Relaxed structures from a DFT study of F on O's site in amorphous Ga-Zn oxide (Ga:Zn = 1:5)

They can include metastable forms and reference structures, such as a clean host or a free molecule. Learned potentials proposed many of the starting structures, and made any amorphous part.

A periodic cell (FGa12O77Zn60, charge +1), relaxed in r2SCAN:
150
Lattice="12.428 0 0 0 12.428 0 0 0 12.428" pbc="T T T"
Zn 2.915 1.622 0.078
O 5.879 7.658 0.173
Zn 4.819 9.279 0.248
O 3.157 3.583 0.37
O 0.17 8.118 0.445
O 9.808 3.425 0.602
O 6.245 3.563 0.582
Zn 5.889 5.642 0.565
O 0.579 11.606 0.603
Zn 6.583 12.164 0.736
Zn 2.62 11.417 0.752
Zn 7.599 7.81 1.026
O 8.704 11.745 1.033
Zn 8.019 2.739 1.1
O 0.03 4.892 1.29
Zn 9.475 5.358 1.252
Zn 0.206 9.838 1.335
Zn 1.869 4.503 1.443
Ga 9.248 10.058 1.376
O 7.722 5.964 1.602
O 2.316 6.902 1.65
O 3.82 10.104 1.686
O 2.518 0.742 1.778
Zn 4.748 3.502 1.887
Zn 0.324 6.789 1.922
Zn 11.229 3.525 1.955
Zn 0.608 0.515 2.066
O 10.873 10.022 2.162
O 8.037 9.173 2.431
O 5.144 5.345 2.458
Zn 2.749 8.679 2.514
O 6.334 12.279 2.639
Zn 8.347 0.116 2.836
O 12.221 2.161 2.809
O 8.079 2.08 2.909
O 10.054 4.636 3.148
Zn 3.47 6.063 3.053
O 1.115 9.536 3.133
Zn 4.92 11.003 3.092
O 2.372 4.415 3.303
Zn 6.895 5.545 3.393
Zn 3.305 1.068 3.545
O 11.787 7.008 3.496
O 4.697 2.523 3.579
Ga 11.142 10.874 3.748
O 0.127 12.092 3.826
Zn 6.354 1.56 3.85
Zn 0.911 3.276 4.043
O 3.555 7.731 4.019
O 9.737 12.051 4.087
Zn 11.218 1.137 4.151
Zn 8.933 3.292 4.198
Ga 7.645 9.038 4.162
Zn 1.842 11.019 4.302
O 3.617 11.777 4.292
Ga 10.987 5.658 4.402
O 6.981 7.286 4.393
O 6.001 9.898 4.438
Zn 0.145 8.41 4.55
Zn 3.521 3.621 4.756
O 7.536 4.436 4.844
Zn 5.251 8.055 4.816
O 2.2 2.065 4.906
O 12.171 4.376 5.188
O 11.346 9.805 5.192
O 10.086 2.069 5.347
O 7.101 0.603 5.378
Zn 6.287 11.382 5.605
O 10.17 6.449 5.834
Zn 8.345 6.955 5.821
Zn 2.72 8.134 5.77
O 8.566 9.028 5.755
Zn 8.959 0.491 5.906
O 1.977 9.928 5.907
O 0.987 7.347 5.999
O 2.871 4.709 6.208
Zn 1.058 5.4 6.27
Ga 10.057 9.837 6.469
Zn 11.256 3.125 6.552
O 4.466 7.888 6.603
Zn 2.062 1.559 6.703
Zn 7.633 4.362 6.747
O 9.303 11.384 7.232
O 7.281 6.301 7.306
O 9.739 4.08 7.391
Zn 5.266 6.371 7.436
Ga 1.986 10.697 7.511
O 6.061 10.861 7.452
O 1.362 12.404 7.546
O 0.48 2.665 7.625
Zn 10.533 5.822 7.664
Zn 0.241 7.772 7.724
O 7.434 2.695 7.77
Zn 3.345 4.251 7.939
O 11.086 9.115 7.893
Zn 5.034 9.222 7.927
O 3.865 1.521 7.975
O 5.21 4.586 8.099
O 0.069 5.789 8.053
Zn 4.654 12.151 8.064
O 10.317 1.466 8.347
Zn 5.656 2.464 8.342
Zn 12.288 0.971 8.383
O 3.605 10.535 8.448
Zn 7.717 10.784 8.43
Ga 9.087 2.821 8.581
O 1.23 9.406 8.78
Ga 7.482 7.127 9.006
O 5.59 7.699 9.035
Zn 0.485 4.101 9.082
O 9.464 6.633 9.072
Zn 9.946 12.186 9.074
O 7.987 8.964 9.303
Ga 12.032 10.063 9.342
Zn 9.871 8.454 9.408
F 5.791 0.129 9.625
Zn 2.798 1.791 9.594
O 2.474 3.818 9.567
O 11.88 11.852 9.583
Zn 5.887 4.695 10.002
Zn 2.766 9.793 10.148
O 5.301 2.862 10.212
O 8.562 11.489 10.161
O 9.027 3.437 10.313
O 7.263 5.933 10.429
O 11.834 3.805 10.638
Zn 9.141 5.404 10.618
O 11.137 9.19 10.615
Zn 4.984 7.348 10.818
O 1.685 1.387 11.018
Zn 7.777 9.892 11.1
Zn 4.812 11.811 11.143
Ga 2.978 4.631 11.203
Ga 10.459 2.834 11.341
O 4.583 5.5 11.29
O 3.423 8.449 11.341
O 3.029 11.263 11.31
Zn 0.147 0.234 11.389
O 1.563 5.783 11.38
O 10.775 1.058 11.566
Zn 9.057 0.202 11.723
Ga 5.961 2.203 11.74
Zn 12.159 5.295 11.799
O 6.162 10.605 11.969
O 10.33 6.115 12.054
Zn 10.809 8.007 12.08
O 7.517 1.311 12.197
Zn 1.999 7.48 12.188
O 4.79 0.928 12.378
O 8.966 8.88 12.386

A periodic cell (FGa12O77Zn60, charge +1), relaxed in HSE06:
150
Lattice="12.428 0 0 0 12.428 0 0 0 12.428" pbc="T T T"
Zn 2.908 1.638 0.086
O 5.88 7.664 0.17
Zn 4.811 9.283 0.236
O 3.147 3.595 0.368
O 0.169 8.126 0.449
O 9.81 3.424 0.597
O 6.244 3.562 0.591
Zn 5.893 5.65 0.574
O 0.579 11.602 0.603
Zn 6.589 12.167 0.739
Zn 2.622 11.418 0.753
Zn 7.598 7.816 1.022
O 8.709 11.742 1.037
Zn 8.02 2.735 1.099
O 0.03 4.9 1.296
Zn 9.479 5.357 1.252
Zn 0.194 9.843 1.348
Zn 1.886 4.57 1.435
Ga 9.247 10.059 1.381
O 7.73 5.973 1.602
O 2.309 6.885 1.654
O 3.816 10.091 1.686
O 2.518 0.74 1.775
Zn 4.749 3.508 1.899
Zn 11.235 3.527 1.948
Zn 0.307 6.8 1.922
Zn 0.613 0.512 2.069
O 10.864 10.028 2.17
O 8.049 9.168 2.435
O 5.149 5.35 2.46
Zn 2.746 8.671 2.521
O 6.334 12.273 2.639
Zn 8.346 0.118 2.837
O 12.217 2.161 2.805
O 8.08 2.078 2.908
O 10.061 4.633 3.144
Zn 3.48 6.069 3.064
O 1.115 9.525 3.136
Zn 4.917 10.998 3.09
O 2.388 4.415 3.297
Zn 6.901 5.557 3.395
Zn 3.303 1.067 3.546
O 11.781 7.006 3.503
O 4.701 2.515 3.583
Zn 6.356 1.551 3.849
Ga 11.142 10.876 3.751
O 0.125 12.086 3.82
Zn 0.919 3.282 4.027
O 3.564 7.735 4.021
Zn 11.214 1.133 4.134
O 9.742 12.052 4.084
Zn 8.934 3.294 4.192
Ga 7.648 9.033 4.158
Zn 1.837 11.009 4.308
O 3.611 11.772 4.282
Ga 10.986 5.653 4.399
O 6.978 7.293 4.398
O 6.017 9.903 4.434
Zn 0.135 8.407 4.557
Zn 3.512 3.608 4.759
O 7.544 4.441 4.844
Zn 5.253 8.078 4.824
O 2.192 2.063 4.903
O 12.174 4.378 5.178
O 11.344 9.812 5.192
O 10.095 2.068 5.341
O 7.109 0.595 5.375
Zn 6.299 11.376 5.616
O 8.579 9.03 5.74
O 10.161 6.432 5.827
Zn 8.344 6.964 5.824
Zn 2.724 8.135 5.767
Zn 8.965 0.495 5.9
O 1.982 9.926 5.914
O 0.992 7.349 6.004
O 2.862 4.697 6.214
Zn 1.054 5.403 6.268
Zn 11.258 3.129 6.543
Ga 10.059 9.839 6.466
O 4.468 7.888 6.604
Zn 2.047 1.562 6.704
Zn 7.645 4.36 6.745
O 9.299 11.374 7.231
O 7.289 6.305 7.312
O 9.748 4.071 7.396
Zn 5.285 6.38 7.443
Ga 1.976 10.694 7.513
O 6.054 10.86 7.456
O 1.346 12.394 7.529
O 0.477 2.658 7.63
Zn 10.528 5.817 7.66
Zn 0.258 7.769 7.732
O 7.437 2.701 7.776
Zn 3.353 4.253 7.941
O 11.086 9.118 7.886
Zn 5.025 9.221 7.927
O 3.859 1.523 7.971
O 5.208 4.591 8.102
O 0.066 5.791 8.054
Zn 4.639 12.146 8.069
O 10.304 1.454 8.338
Zn 12.273 0.957 8.367
Zn 5.659 2.47 8.351
O 3.591 10.534 8.445
Zn 7.717 10.779 8.428
Ga 9.089 2.815 8.577
O 1.223 9.409 8.781
Ga 7.483 7.127 9.012
O 5.593 7.702 9.039
Zn 0.482 4.1 9.084
O 9.461 6.632 9.068
Zn 9.945 12.178 9.072
O 7.985 8.963 9.305
Ga 12.025 10.055 9.338
Zn 9.867 8.452 9.384
F 5.773 0.133 9.62
Zn 2.795 1.809 9.593
O 2.476 3.825 9.569
O 11.874 11.836 9.58
Zn 5.883 4.701 10.001
Zn 2.767 9.795 10.15
O 5.317 2.863 10.219
O 8.558 11.493 10.161
O 9.042 3.435 10.303
O 7.266 5.934 10.426
O 11.838 3.796 10.644
Zn 9.142 5.404 10.611
O 11.144 9.158 10.594
Zn 4.977 7.343 10.82
O 1.693 1.373 11.017
Zn 7.782 9.899 11.102
Ga 2.978 4.632 11.203
Zn 4.819 11.824 11.157
Ga 10.459 2.833 11.338
O 4.58 5.498 11.287
O 3.414 8.442 11.337
O 3.045 11.25 11.319
Zn 0.145 0.233 11.39
O 1.563 5.776 11.391
O 10.77 1.06 11.555
Zn 9.053 0.204 11.728
Ga 5.959 2.21 11.751
Zn 12.156 5.282 11.805
O 6.162 10.609 11.974
O 10.329 6.115 12.053
Zn 10.809 8.006 12.077
O 7.511 1.312 12.201
Zn 1.99 7.475 12.189
O 4.786 0.942 12.379
O 8.972 8.892 12.39

A periodic cell (FGa12O77Zn60, charge -1), relaxed in r2SCAN:
150
Lattice="12.428 0 0 0 12.428 0 0 0 12.428" pbc="T T T"
Zn 2.991 1.665 0.016
O 8.928 8.937 -0.001
Zn 4.761 9.494 0.01
O 5.824 7.767 0.232
O 3.188 3.612 0.399
O 0.15 8.113 0.468
Zn 5.879 5.71 0.612
O 0.66 11.601 0.589
O 9.773 3.504 0.661
O 6.273 3.621 0.719
Zn 6.608 12.18 0.687
Zn 2.711 11.495 0.76
Zn 7.53 7.915 1.088
O 8.684 11.794 1.209
Zn 8.045 2.751 1.252
Zn 9.427 5.412 1.31
Zn 0.26 9.849 1.315
Zn 1.843 4.519 1.431
O 12.42 4.891 1.37
Ga 9.221 10.091 1.431
O 3.852 10.078 1.641
O 2.524 0.832 1.719
O 7.687 6.05 1.672
O 2.301 6.9 1.701
Zn 4.697 3.559 1.927
Zn 0.317 6.796 1.942
Zn 0.627 0.55 2.04
Zn 11.179 3.542 2.036
O 10.906 10.056 2.098
O 5.107 5.397 2.51
Zn 2.817 8.686 2.486
O 8.13 9.155 2.578
O 6.277 12.335 2.583
O 12.211 2.171 2.838
Zn 8.246 0.099 3.037
Zn 4.977 10.954 3.006
O 8.062 2.133 3.059
Zn 3.406 6.054 3.135
O 1.143 9.495 3.11
O 9.999 4.641 3.245
O 2.363 4.376 3.303
Zn 6.831 5.592 3.432
Zn 3.314 1.091 3.49
O 11.769 6.991 3.508
O 4.696 2.562 3.618
Ga 11.182 10.884 3.689
O 0.159 12.097 3.787
Zn 6.305 1.555 3.876
O 3.555 7.747 4.038
Zn 0.922 3.232 4.113
O 3.575 11.738 4.059
O 9.796 12.041 4.118
Zn 11.199 1.141 4.156
Ga 7.664 9.062 4.315
Zn 1.84 10.992 4.271
Zn 8.878 3.346 4.384
O 6 9.926 4.449
Ga 11.024 5.639 4.452
O 6.982 7.314 4.473
Zn 0.22 8.362 4.514
Zn 3.493 3.626 4.813
Zn 5.239 8.115 4.841
O 2.241 2.015 4.92
O 7.508 4.586 5.035
O 11.411 9.758 5.091
O 7.177 0.443 5.23
O 12.204 4.371 5.239
O 10.083 2.069 5.384
Zn 5.904 11.503 5.646
Zn 8.281 6.487 5.743
O 10.169 6.465 5.845
Zn 2.708 8.147 5.781
O 8.57 9.131 5.928
O 2.008 9.955 5.912
Zn 8.978 0.464 5.953
O 0.994 7.334 6.013
O 2.935 4.767 6.242
Zn 1.106 5.373 6.364
Ga 10.229 9.807 6.424
F 4.319 12.392 6.549
Zn 2.581 1.225 6.613
Zn 11.248 3.103 6.634
O 4.434 7.9 6.619
Zn 7.043 4.252 6.949
O 9.441 11.339 7.204
O 9.727 4.059 7.42
O 7.26 6.323 7.358
O 6.138 10.639 7.407
Zn 5.218 6.431 7.48
Ga 2.083 10.721 7.525
O 1.413 12.411 7.542
Zn 10.526 5.784 7.668
Zn 7.898 10.123 7.681
O 0.358 2.738 7.786
Zn 0.305 7.793 7.764
O 7.327 2.562 7.886
Zn 3.501 3.999 7.901
O 11.161 9.118 7.893
O 3.684 2.038 8.03
O 5.319 4.649 8.047
Zn 5.016 9.159 7.991
O 0.065 5.845 8.088
Zn 12.293 0.974 8.334
O 10.223 1.403 8.306
Zn 5.011 11.929 8.429
O 3.643 10.46 8.509
Ga 9.037 2.804 8.566
Zn 5.697 1.813 8.705
O 1.247 9.454 8.797
Ga 7.529 7.11 9.03
Zn 0.478 4.171 9.148
O 9.504 6.595 9.107
O 5.634 7.698 9.104
Zn 9.805 12.153 9.053
O 8.099 8.947 9.247
Zn 9.976 8.391 9.411
Ga 12.05 10.125 9.356
Zn 2.557 1.905 9.53
O 2.46 3.973 9.612
O 11.878 11.907 9.597
Zn 5.949 4.707 9.948
Zn 2.78 9.819 10.174
O 5.493 2.902 10.274
O 9.045 3.421 10.323
O 7.299 5.953 10.481
O 8.83 11.522 10.467
O 11.235 9.132 10.605
O 11.812 3.888 10.712
Zn 9.169 5.386 10.654
Zn 4.938 12.078 10.824
Zn 5.019 7.354 10.879
O 1.706 1.326 11.04
Zn 7.816 9.998 10.98
Ga 3.009 4.688 11.229
O 4.649 5.493 11.32
O 3.379 8.384 11.288
Zn 0.133 0.248 11.402
Ga 10.458 2.884 11.405
O 3.35 11.134 11.424
O 1.566 5.767 11.565
O 10.883 1.168 11.81
O 6.201 10.734 11.819
Zn 9.197 0.246 11.936
Ga 6.052 2.299 11.854
Zn 12.127 5.353 11.888
O 10.3 6.17 12.12
Zn 10.757 8.078 12.139
Zn 1.991 7.513 12.239
O 4.852 0.969 12.308
O 7.596 1.379 12.302

A periodic cell (FGa12O77Zn60, charge -1), relaxed in HSE06:
150
Lattice="12.428 0 0 0 12.428 0 0 0 12.428" pbc="T T T"
Zn 2.982 1.679 0.024
O 8.932 8.945 0.008
Zn 4.756 9.5 0.013
O 5.827 7.772 0.225
O 3.186 3.621 0.398
O 0.15 8.123 0.467
Zn 5.884 5.715 0.614
O 0.657 11.596 0.587
O 9.777 3.506 0.658
O 6.272 3.62 0.728
Zn 6.608 12.186 0.692
Zn 2.71 11.492 0.762
Zn 7.531 7.918 1.085
Zn 8.046 2.753 1.249
O 8.689 11.791 1.213
Zn 9.435 5.415 1.31
Zn 0.244 9.855 1.328
Zn 1.863 4.6 1.412
O 12.418 4.906 1.381
Ga 9.215 10.091 1.44
O 3.848 10.07 1.645
O 2.518 0.83 1.714
O 7.696 6.056 1.671
O 2.294 6.894 1.707
Zn 4.69 3.566 1.935
Zn 0.299 6.815 1.944
Zn 0.628 0.547 2.039
Zn 11.186 3.549 2.032
O 10.894 10.057 2.109
O 5.111 5.402 2.508
Zn 2.813 8.684 2.499
O 8.128 9.156 2.583
O 6.277 12.327 2.588
O 12.207 2.171 2.834
Zn 8.249 0.106 3.033
Zn 4.967 10.954 3.015
O 8.062 2.135 3.057
Zn 3.418 6.064 3.14
O 1.137 9.484 3.113
O 10.004 4.641 3.244
O 2.38 4.381 3.289
Zn 6.834 5.604 3.428
Zn 3.306 1.092 3.488
O 11.761 6.993 3.516
O 4.697 2.554 3.617
Ga 11.177 10.886 3.693
O 0.151 12.092 3.778
Zn 6.307 1.55 3.868
O 3.566 7.752 4.041
O 3.552 11.735 4.042
Zn 11.195 1.138 4.143
Zn 0.931 3.244 4.085
O 9.798 12.043 4.116
Ga 7.665 9.057 4.315
Zn 1.826 10.984 4.278
Zn 8.881 3.345 4.381
Ga 11.024 5.638 4.45
O 6.982 7.317 4.479
Zn 0.204 8.362 4.526
O 6.011 9.929 4.453
Zn 3.483 3.616 4.808
O 2.233 2.018 4.917
Zn 5.243 8.132 4.854
O 7.504 4.581 5.034
O 11.408 9.77 5.095
O 7.186 0.45 5.232
O 12.212 4.376 5.226
O 10.095 2.07 5.38
Zn 8.271 6.468 5.744
Zn 5.931 11.503 5.658
O 10.16 6.451 5.838
Zn 2.713 8.148 5.778
O 8.576 9.14 5.919
O 2.003 9.95 5.919
Zn 8.987 0.467 5.952
O 1.001 7.338 6.016
O 2.933 4.76 6.241
Zn 1.107 5.377 6.359
Ga 10.228 9.81 6.423
F 4.329 12.396 6.529
Zn 2.572 1.225 6.614
Zn 11.26 3.109 6.625
O 4.434 7.895 6.621
Zn 7.032 4.245 6.951
O 9.439 11.33 7.206
O 9.749 4.052 7.427
O 7.262 6.32 7.367
O 6.138 10.625 7.41
Zn 5.231 6.439 7.496
Ga 2.073 10.715 7.526
O 1.401 12.399 7.524
Zn 10.524 5.783 7.664
Zn 7.898 10.112 7.677
O 0.357 2.727 7.794
Zn 0.318 7.791 7.768
O 7.337 2.567 7.895
Zn 3.505 3.992 7.896
O 11.162 9.118 7.886
O 3.682 2.034 8.025
O 5.316 4.651 8.045
Zn 5.006 9.155 7.991
O 0.066 5.846 8.087
Zn 12.278 0.958 8.314
O 10.216 1.392 8.294
Zn 4.999 11.919 8.412
O 3.63 10.453 8.503
Ga 9.049 2.801 8.561
Zn 5.709 1.816 8.725
O 1.241 9.455 8.8
Ga 7.53 7.107 9.036
Zn 0.474 4.167 9.147
O 9.501 6.595 9.102
O 5.636 7.698 9.109
Zn 9.811 12.144 9.052
O 8.095 8.942 9.248
Zn 9.97 8.391 9.386
Ga 12.044 10.114 9.353
Zn 2.557 1.92 9.53
O 2.463 3.981 9.613
O 11.876 11.89 9.592
Zn 5.944 4.709 9.946
Zn 2.786 9.821 10.175
O 5.508 2.904 10.288
O 9.066 3.419 10.314
O 7.302 5.949 10.476
O 8.825 11.531 10.466
Zn 9.172 5.385 10.645
O 11.232 9.111 10.587
O 11.818 3.883 10.72
Zn 4.94 12.084 10.839
Zn 5.008 7.351 10.883
O 1.715 1.316 11.035
Zn 7.821 10.007 10.985
Ga 3.016 4.681 11.229
O 4.648 5.491 11.316
O 3.37 8.38 11.287
Zn 0.134 0.25 11.399
Ga 10.462 2.884 11.405
O 3.359 11.124 11.431
O 1.576 5.747 11.598
O 10.879 1.17 11.8
O 6.203 10.737 11.827
Zn 9.192 0.248 11.939
Ga 6.048 2.303 11.87
Zn 12.125 5.34 11.899
O 10.3 6.171 12.117
Zn 10.755 8.078 12.132
Zn 1.984 7.507 12.239
O 4.848 0.98 12.316
O 7.591 1.382 12.308
